Trigonal Co5Al2 from first principles

This crystal was modelled from Fe5Al2 (R-3m; itself a constructed crystal) by replacing Fe by Co.

Structure relaxed by PBEsol in the program VASP. Also run on that structure: r2SCAN (VASP). Relaxed separately: the machine-learned potential SevenNet-0.

Computing times, on virtual CPUs of a shared Intel Xeon server
Method | k-points | One run
PBEsol (VASP) | 10×10×10 | not given
r2SCAN (VASP) | 10×10×10 | not given
SevenNet-0 | n/a | under 1 s on 1 CPU
PBEsol+DMFT (w2dynamics) | 10×10×10 | 16 min on 8 CPUs
One run is the wall time to compute the 7-atom cell from scratch, at fixed geometry with those k-points, plus any analysis of its bands, orbitals and charges, which differs between methods. DMFT's k-points and times are for primitive cells, which can have fewer atoms, and one run covers its bands and all the iterations of its loop.

The density of states is a broadened average over interpolated bands, and can be 20% or more from the value at the Fermi level itself. The spins were started parallel, and another order may lie lower.

Property | PBEsol | SevenNet-0 | r2SCAN
Formation energy (eV/atom) | −0.208 | −0.268 | n/a
Spin moment per atom (μB) | 0.89 | n/a | 1.09
Volume per atom (Å³) | 11.09 | 11.42 | n/a
Bulk modulus (GPa) | n/a | 218 | n/a
Density of states at E_F (states/eV per atom) | 1.28 | n/a | 0.72

It has no band gap in PBEsol, and the states at the Fermi level are mainly Co d. Dynamical mean-field theory (PBEsol+DMFT in w2dynamics; U = 7.3 eV and J = 0.88 eV on Co d) describes the paramagnet at 600 K. Such results depend on U and J. The paramagnet is a metal whose quasiparticles are damped, so its mass enhancement is rough. It has a mass enhancement of 3.3 and unscreened d moments of up to 1.4 μB.

At 0 K, SevenNet-0 finds no imaginary vibration in a supercell of 56 atoms.

Trigonal, R-3m (No. 166, hexagonal axes), with a = 3.943 Å, c = 17.302 Å
Al 6c (0, 0, 0.4242)
Co 3a (0, 0, 0), 6c (0, 0, 0.1416), 6c (0, 0, 0.2857)